Relaxed crystal structures

CrWO4 (Immm), relaxed in r2SCAN:
{"group": "Immm", "cell": {"a": 5.767, "b": 6.48, "c": 6.732}, "sites": [["Cr", "2a", 0, 0, 0], ["Cr", "2b", 0, 0.5, 0.5], ["W", "4f", 0.2313, 0.5, 0], ["O", "4i", 0, 0, 0.3059], ["O", "4j", 0.5, 0, 0.2831], ["O", "8n", 0.2472, 0.2058, 0]]}

NaCrSi2O6 (C2/c), relaxed in r2SCAN:
{"group": "C2/c", "cell": {"a": 9.588, "b": 8.708, "c": 5.278, "beta": 107.68}, "sites": [["Na", "4e", 0, 0.2992, 0.25], ["Cr", "4e", 0, 0.9077, 0.25], ["Si", "8f", 0.2928, 0.0916, 0.2349], ["O", "8f", 0.1139, 0.0798, 0.1372], ["O", "8f", 0.3608, 0.2591, 0.305], ["O", "8f", 0.3534, 0.0095, 0.0101]]}

Ca2CrO3 (Immm), relaxed in r2SCAN:
{"group": "Immm", "cell": {"a": 3.241, "b": 3.806, "c": 12.356}, "sites": [["Cr", "2a", 0, 0, 0], ["Ca", "4i", 0, 0, 0.3477], ["O", "4i", 0, 0, 0.1616], ["O", "2d", 0, 0.5, 0]]}

Sr2CaCr2O5 (Immm), relaxed in r2SCAN:
{"group": "Immm", "cell": {"a": 3.362, "b": 3.923, "c": 20.747}, "sites": [["Cr", "4i", 0, 0, 0.0941], ["Ca", "2c", 0.5, 0.5, 0], ["Sr", "4i", 0, 0, 0.313], ["O", "2a", 0, 0, 0], ["O", "4i", 0, 0, 0.191], ["O", "4j", 0, 0.5, 0.0916]]}

Sr5Cr4O9 (Immm), relaxed in r2SCAN:
{"group": "Immm", "cell": {"a": 3.45, "b": 3.956, "c": 36.803}, "sites": [["Cr", "4i", 0, 0, 0.0543], ["Cr", "4i", 0, 0, 0.1626], ["Sr", "2c", 0.5, 0.5, 0], ["Sr", "4i", 0, 0, 0.3919], ["Sr", "4i", 0, 0, 0.2853], ["O", "2a", 0, 0, 0], ["O", "4i", 0, 0, 0.1083], ["O", "4i", 0, 0, 0.2169], ["O", "4j", 0, 0.5, 0.0541], ["O", "4j", 0, 0.5, 0.1625]]}
